Relaxed surfaces of HgGeSb2 (I-42d)

Miller indices refer to the conventional cell with roughly a = 6.5 Å, c = 12.5 Å. A slab's termination, or an adsorbate's site, needn't be the most stable one. Unless it was free, the lattice is the bulk crystal's, which may come from another functional.

A (101) slab (12 Ge, 12 Hg and 24 Sb atoms), relaxed in r2SCAN+rVV10 with the first 22 atoms held:
48
Lattice="7.6135 0 0 -2.3161 11.5439 0 0 0 31.2077" pbc="T T F"
Hg 4.965 1.215 12.077
Hg 0 6.987 12.077
Sb 3.77 3.632 12.783
Sb -1.195 9.404 12.783
Hg 1.158 2.962 13.488
Hg 3.807 8.734 13.488
Sb -0.129 5.3 14.292
Sb 2.519 11.072 14.292
Ge 4.965 4.709 14.899
Ge 0 10.481 14.899
Sb 1.029 1.153 15.604
Sb 3.677 6.925 15.604
Ge 6.123 0.684 16.309
Ge 1.158 6.456 16.309
Sb 4.928 2.979 16.916
Sb -0.037 8.751 16.916
Hg 2.316 2.431 17.72
Hg 4.965 8.203 17.72
Sb 1.121 4.848 18.425
Sb 3.77 10.62 18.425
Hg 6.123 4.178 19.13
Hg 1.158 9.95 19.13
Sb 1.797 7.257 7.336
Hg -0.733 7.808 8.392
Sb 5.206 10.016 8.453
Hg 3.299 2.097 8.592
Sb 2.102 4.619 8.736
Ge -0.36 3.328 8.922
Ge 2.796 8.995 9.139
Sb 6.256 5.585 10.024
Sb 1.368 11.257 9.958
Ge -1.249 11.029 10.646
Ge 3.741 5.334 10.752
Sb -0.012 1.876 11.199
Sb 2.594 7.606 11.367
Sb 4.766 6.519 19.835
Sb 2.368 0.846 20.014
Ge 7.455 0.132 20.497
Ge 2.323 5.86 20.544
Sb 0.714 7.92 21.146
Sb 6.038 2.27 21.217
Ge 5.776 7.532 22.035
Ge 3.602 1.612 22.334
Hg 2.669 9.234 22.469
Sb 2.676 4.238 22.641
Sb 5.218 10.111 22.706
Hg -0.363 4.182 22.946
Sb 5.04 5.734 23.902

A (101) slab (12 Ge, 12 Hg and 24 Sb atoms), relaxed in r2SCAN+rVV10 with the first 22 atoms held:
48
Lattice="6.3507 0 0 0 13.8394 0 0 0 31.2077" pbc="T T F"
Hg 3.175 4.005 12.077
Hg 0 10.925 12.077
Sb 1.477 1.911 12.783
Sb 4.652 8.831 12.783
Hg 0 6.737 13.488
Hg 3.175 13.656 13.488
Sb 4.763 4.592 14.292
Sb 1.588 11.511 14.292
Ge 0 2.548 14.899
Ge 3.175 9.468 14.899
Sb 4.874 0.454 15.604
Sb 1.698 7.374 15.604
Ge 3.175 5.28 16.309
Ge 0 12.199 16.309
Sb 1.588 3.236 16.916
Sb 4.763 10.156 16.916
Hg 3.175 1.091 17.72
Hg 0 8.011 17.72
Sb 4.652 5.917 18.425
Sb 1.477 12.836 18.425
Hg 0 3.823 19.13
Hg 3.175 10.742 19.13
Sb 5.18 12.326 7.387
Hg 5.803 9.791 8.34
Sb 4.625 7.292 8.528
Sb 1.209 0.147 8.583
Hg 3.143 2.195 8.624
Ge 0.338 5.498 8.853
Ge 3.268 12.3 9.271
Sb 5.093 3.556 10.036
Sb 1.785 10.161 9.965
Ge 6.286 1.234 10.697
Ge 3.235 8.05 10.668
Sb 1.507 6.092 11.239
Sb 4.708 13.065 11.35
Sb 1.532 8.602 19.858
Sb 4.682 1.736 19.969
Ge 3.111 6.594 20.511
Ge 0.059 13.618 20.54
Sb 1.918 4.272 21.172
Sb 4.961 11.506 21.243
Ge 0.092 9.367 21.937
Ge 3.514 2.33 22.355
Hg 6.318 5.633 22.583
Sb 4.384 7.681 22.625
Sb 1.449 0.536 22.679
Hg 2.628 11.877 22.868
Sb 2.004 9.342 23.82

A (101) slab (6 Ge, 6 Hg and 12 Sb atoms), relaxed in r2SCAN+rVV10 with the first 11 atoms held:
24
Lattice="6.3507 0 0 -3.1753 6.9197 0 0 0 30.5023" pbc="T T F"
Hg 3.175 4.005 12.077
Sb 1.477 1.911 12.783
Hg 0 6.737 13.488
Sb -1.588 4.592 14.292
Ge 0 2.548 14.899
Sb 4.874 0.454 15.604
Ge 3.175 5.28 16.309
Sb 1.588 3.236 16.916
Hg 3.175 1.091 17.72
Sb -1.698 5.917 18.425
Hg 0 3.823 19.13
Sb 2.052 5.526 7.333
Hg 2.608 2.926 8.2
Sb 1.299 0.325 8.528
Ge 0.108 5.474 9.195
Sb -1.431 3.305 9.895
Ge -0.024 1.201 10.691
Sb 1.528 6.136 11.329
Sb 4.674 1.713 19.966
Ge 3.178 6.646 20.513
Sb 1.954 4.323 21.107
Ge 3.427 2.373 22.295
Hg -0.015 5.659 22.389
Sb 1.292 0.658 22.672

A (211) slab (8 Ge, 8 Hg and 16 Sb atoms), relaxed in r2SCAN+rVV10 with the first 12 atoms held:
32
Lattice="7.6135 0 0 -0.3325 11.7693 0 0 0 25.0513" pbc="T T F"
Hg 2.316 6.704 10.599
Sb 7.318 7.63 10.897
Ge 1.158 2.495 11.291
Sb 6.252 3.305 11.54
Ge 7.281 10.056 11.983
Sb 4.762 10.806 12.377
Hg 6.123 5.847 12.675
Sb 3.511 6.714 13.117
Hg 4.965 1.639 13.366
Sb 2.353 2.565 13.664
Ge 3.474 9.199 14.058
Sb 0.955 10.009 14.308
Sb 5.665 5.188 7.442
Sb 4.648 0.981 7.687
Hg 0.596 4.501 8.014
Sb 3.287 8.353 8.453
Hg 7.051 0.347 8.654
Ge 5.517 7.309 9.005
Ge 5.034 3.163 9.144
Sb 2.606 4.055 9.746
Hg 3.818 10.785 9.711
Sb 1.091 11.721 10.427
Ge 2.325 4.968 14.795
Sb 7.346 5.677 15.197
Hg 1.499 0.662 15.589
Sb 6.535 1.8 15.688
Hg 6.725 8.347 15.722
Ge 4.682 0.316 16.641
Sb 4.297 9.415 16.6
Ge 6.297 4.043 17.099
Sb 3.597 4.433 17.147
Sb 2.835 1.717 17.811

A (102) slab (10 Ge, 10 Hg and 20 Sb atoms), relaxed in r2SCAN+rVV10 with the first 16 atoms held:
40
Lattice="6.3507 0 0 0 17.6783 0 0 0 25.3231" pbc="T T F"
Sb 4.763 10.842 11.48
Sb 4.763 1.844 11.634
Hg 0 4.133 11.557
Sb 4.652 6.343 11.557
Hg 0 8.553 11.557
Ge 0 12.972 11.557
Sb 4.874 15.182 11.557
Ge 0 17.392 11.557
Sb 1.588 17.4 13.689
Ge 3.175 1.852 13.766
Sb 1.698 4.062 13.766
Ge 3.175 6.271 13.766
Sb 1.588 8.402 13.843
Hg 3.175 10.691 13.766
Sb 1.477 12.901 13.766
Hg 3.175 15.11 13.766
Sb 4.616 5.816 7.236
Sb 5.446 1.442 7.63
Hg 0.124 7.658 7.922
Ge 6.088 3.858 8.283
Ge 3.5 11.032 9.036
Sb 0.939 17.402 9.047
Sb 1.196 12.599 9.173
Hg 3.178 1.261 9.379
Ge 3.134 6.414 9.407
Sb 1.97 4.035 9.509
Sb 1.956 8.81 9.513
Hg 2.917 14.59 9.748
Hg 5.944 3.623 15.513
Hg 5.826 17.591 15.451
Ge 0.142 8.215 16.007
Sb 5.001 10.459 15.992
Ge 0.005 12.696 15.961
Sb 4.45 6.38 16.145
Sb 4.955 14.96 16.091
Sb 4.04 1.817 16.281
Ge 2.48 15.044 16.801
Hg 2.658 10.274 17.57
Sb 2.17 7.562 17.728
Sb 1.661 12.804 17.987

A (100) slab (8 Ge, 8 Hg and 16 Sb atoms), relaxed in r2SCAN+rVV10 with the first 12 atoms held:
32
Lattice="6.3507 0 0 0 12.2962 0 0 0 26.9814" pbc="T T F"
Ge 3.175 0 11.903
Ge 0 3.074 11.903
Hg 3.175 6.148 11.903
Hg 0 9.222 11.903
Sb 4.763 1.537 13.38
Sb 1.477 4.611 13.491
Sb 1.698 10.759 13.491
Sb 4.763 7.685 13.601
Hg 0 0 15.078
Hg 3.175 3.074 15.078
Ge 0 6.148 15.078
Ge 3.175 9.222 15.078
Sb 1.201 9.863 6.926
Sb 5.314 7.965 7.248
Ge 0.522 5.991 8.401
Ge 3.167 9.038 8.669
Hg 0.302 11.594 8.81
Hg 3.341 3.177 9.681
Sb 1.608 7.597 10.242
Sb 5.233 4.961 10.322
Sb 4.493 10.692 10.298
Sb 1.439 1.374 10.386
Sb 1.737 7.523 16.595
Sb 1.567 1.449 16.739
Sb 5.033 4.544 16.684
Sb 4.293 11.109 16.659
Hg 6.185 9.325 17.301
Hg 2.873 5.446 18.171
Ge 0.008 2.89 18.312
Ge 2.653 12.14 18.581
Sb 4.212 1.817 19.733
Sb 1.974 3.715 20.055

A (116) slab (12 Ge, 12 Hg and 24 Sb atoms), relaxed in r2SCAN+rVV10 with the first 16 atoms held:
48
Lattice="8.9812 0 0 0 14.8084 0 0 0 24.1006" pbc="T T F"
Hg 0 6.638 10.869
Ge 4.491 6.638 10.869
Hg 2.245 14.042 10.869
Ge 6.736 14.042 10.869
Sb 2.167 1.986 11.302
Sb 0.078 9.39 11.302
Sb 6.814 1.843 11.367
Sb 4.412 9.247 11.367
Ge 0 2.553 12.733
Hg 4.491 2.553 12.733
Ge 2.245 9.957 12.733
Hg 6.736 9.957 12.733
Sb 8.903 5.162 13.232
Sb 4.569 5.305 13.167
Sb 2.324 12.566 13.232
Sb 6.658 12.709 13.167
Sb 0.198 3.127 7.248
Sb 2.047 10.531 7.248
Sb 4.419 2.778 7.454
Sb 6.807 10.183 7.454
Ge 5.642 0.529 7.645
Ge 5.584 7.933 7.645
Hg 8.587 0.548 7.837
Hg 2.64 7.952 7.837
Ge 2.247 3.198 8.931
Hg 6.888 3.355 8.888
Ge 8.98 10.602 8.931
Hg 4.338 10.76 8.888
Sb 6.641 6.172 9.392
Sb 4.585 13.576 9.392
Sb 2.319 5.817 9.547
Sb 8.908 13.221 9.547
Ge 6.689 5.789 14.623
Ge 4.538 13.194 14.623
Hg 2.23 5.619 14.705
Hg 0.015 13.024 14.705
Sb 0.418 1.175 15.034
Sb 1.827 8.58 15.034
Sb 4.911 0.971 15.09
Sb 6.316 8.375 15.09
Ge 2.775 2.192 15.779
Ge 8.452 9.596 15.779
Hg 7.292 2.581 16.129
Hg 3.935 9.985 16.129
Sb 3.173 4.408 17.057
Sb 6.033 4.814 17.051
Sb 8.054 11.812 17.057
Sb 5.193 12.218 17.051

A (114) slab (10 Ge, 10 Hg and 20 Sb atoms), relaxed in r2SCAN+rVV10 with the first 12 atoms held:
40
Lattice="8.9812 0 0 4.4906 10.884 0 0 0 27.0074" pbc="T T F"
Sb 2.167 2.437 12.213
Sb 6.814 2.307 12.302
Hg 6.736 10.535 12.257
Ge 11.227 10.535 12.257
Hg 4.491 3.24 13.526
Ge 8.981 3.24 13.526
Sb 4.569 6.026 13.482
Sb 8.903 5.897 13.57
Sb 11.148 9.615 14.75
Ge 6.736 6.83 14.794
Hg 11.227 6.83 14.794
Sb 6.814 9.486 14.838
Sb 7.301 10.213 6.955
Hg 9.276 0.776 7.883
Sb 9.352 3.453 8.008
Ge 6.005 8.32 8.171
Sb 12.485 9.262 8.339
Sb 4.534 2.587 8.355
Ge 4.408 0.017 8.804
Sb 2.539 6.019 9.448
Hg 7.077 3.008 9.559
Sb 6.697 6.326 9.619
Ge 2.372 3.401 9.753
Hg 9.279 6.703 10.891
Ge 4.506 6.836 11.022
Sb 4.385 9.49 11.029
Sb 9.079 9.581 11.037
Ge 8.977 10.503 16.018
Sb 4.162 2.253 16.093
Sb 9.203 2.322 16.054
Hg 4.487 10.397 16.131
Hg 6.664 3.083 16.719
Sb 6.644 5.896 17.295
Sb 11.173 5.618 17.391
Ge 2.183 2.913 17.825
Ge 4.317 6.994 17.93
Hg 8.998 7.328 18.028
Sb 9.275 10.002 18.604
Sb 3.891 9.369 18.778
Hg 6.562 9.892 18.751

A (213) slab (10 Ge, 10 Hg and 20 Sb atoms), relaxed in r2SCAN+rVV10 with the first 16 atoms held:
40
Lattice="7.6135 0 0 2.6487 13.9513 0 0 0 26.1626" pbc="T T F"
Ge 6.455 11.783 10.852
Sb 6.418 2.496 11.103
Hg 0 0 11.436
Sb 2.519 4.631 11.809
Hg 3.807 2.168 12.019
Sb 6.326 6.648 12.352
Ge 7.613 4.336 12.603
Sb 2.612 8.849 12.813
Ge 3.807 6.504 13.187
Sb 6.418 11.168 13.438
Hg 7.613 8.673 13.77
Sb 10.133 13.304 14.143
Hg 3.807 10.841 14.354
Sb 3.677 1.369 14.686
Ge 7.613 13.009 14.937
Sb 7.577 3.57 15.148
Sb 1.662 2.738 7.294
Sb 6.038 4.886 7.256
Sb 5.671 0.36 7.68
Hg 3.469 4.83 8.152
Ge 3.246 1.063 8.35
Ge 6.854 2.696 8.505
Hg 6.636 6.272 9.559
Sb 1.998 6.591 9.703
Sb 8.858 12.204 9.694
Sb 5.519 9.327 10.005
Ge 2.873 9.188 10.176
Sb 2.555 0.098 10.606
Ge 1.156 1.216 15.541
Hg 4.841 3.636 15.677
Sb 3.78 6.127 15.864
Hg 8.636 5.957 16.177
Sb 7.231 8.265 16.525
Sb 3.458 9.933 16.994
Sb 7.365 12.118 17.448
Ge 4.879 7.745 17.737
Hg 4.468 12.341 17.827
Hg 6.563 0.014 18.113
Sb 1.399 1.128 18.185
Ge 8.647 9.846 18.172

A (112) slab (24 Ge, 24 Hg and 48 Sb atoms), relaxed in r2SCAN+rVV10 with the first 32 atoms held:
96
Lattice="17.6783 0 0 -8.5527 15.4717 0 0 0 22.5024" pbc="T T F"
Sb 13.267 0.086 10.766
Sb 2.21 3.819 10.766
Sb 6.709 3.954 10.766
Sb 13.33 7.687 10.766
Sb 0.151 7.822 10.766
Sb 6.773 11.555 10.766
Sb -6.407 11.69 10.766
Sb 0.215 15.423 10.766
Sb -0.072 0.133 10.893
Sb 15.389 3.866 10.893
Sb 11.049 4.001 10.893
Sb 8.831 7.734 10.893
Sb 4.491 7.869 10.893
Sb 2.273 11.602 10.893
Sb -2.067 11.737 10.893
Sb -4.284 15.47 10.893
Ge 2.138 1.346 11.736
Hg 6.558 1.346 11.736
Hg 10.977 1.346 11.736
Ge 15.397 1.346 11.736
Hg 0 5.214 11.736
Hg 4.42 5.214 11.736
Ge 8.839 5.214 11.736
Ge 13.259 5.214 11.736
Hg -2.138 9.081 11.736
Ge 2.281 9.081 11.736
Ge 6.701 9.081 11.736
Hg 11.121 9.081 11.736
Ge -4.276 12.949 11.736
Ge 0.143 12.949 11.736
Hg 4.563 12.949 11.736
Hg 8.982 12.949 11.736
Sb 13.441 1.506 6.598
Sb 6.845 5.335 6.587
Sb 1.658 5.103 6.808
Sb -4.893 8.923 6.754
Sb 8.329 1.502 6.917
Sb 6.3 13.123 6.908
Sb 4.397 2.07 7.138
Sb 8.648 9.523 7.131
Sb 2.408 13.754 7.109
Sb -2.427 5.604 7.199
Hg 4.258 5.984 7.24
Hg 10.94 2.434 7.333
Hg -2.467 9.645 7.843
Hg 8.816 13.77 7.816
Ge 10.925 10.419 7.881
Ge -0.163 6.564 8.032
Ge 6.647 3.194 8.148
Hg 2.863 11.225 8.121
Sb -1.859 12.868 8.14
Ge 4.646 14.849 8.134
Hg -3.598 15.025 8.131
Sb -0.069 1.287 8.218
Hg 15.118 2.912 8.24
Sb 4.559 9.015 8.164
Sb 0.235 9.172 8.199
Ge 6.589 10.815 8.249
Sb -6.227 12.974 8.192
Ge 2.093 2.922 8.304
Sb 10.898 5.194 8.275
Ge 13.081 6.762 8.301
Hg 8.292 6.877 8.3
Ge 0.168 14.687 8.266
Sb 15.288 1.239 14.397
Sb 2.151 1.44 14.403
Sb 8.731 5.092 14.397
Sb 13.301 5.327 14.397
Sb 2.204 8.938 14.394
Sb 6.752 9.189 14.4
Sb -4.354 12.808 14.395
Sb 0.163 13.031 14.406
Sb 10.48 1.31 14.484
Sb 6.335 1.789 14.522
Sb 3.914 5.191 14.484
Sb -0.18 5.711 14.463
Sb -2.651 9.05 14.487
Sb 10.95 9.555 14.467
Sb 8.503 12.879 14.49
Sb 4.336 13.385 14.528
Hg 12.872 2.594 14.725
Hg -0.171 2.968 14.66
Hg 6.322 6.453 14.72
Hg 10.946 6.811 14.663
Hg -0.217 10.278 14.714
Hg 4.401 10.646 14.704
Hg -6.765 14.163 14.714
Hg -2.167 14.526 14.719
Ge 6.573 14.338 15.646
Ge 8.554 2.741 15.706
Ge 4.13 2.769 15.673
Ge -2.4 6.641 15.693
Ge 8.733 10.48 15.71
Ge 2.132 14.365 15.676
Ge 2.017 6.614 15.772
Ge -4.537 10.482 15.771
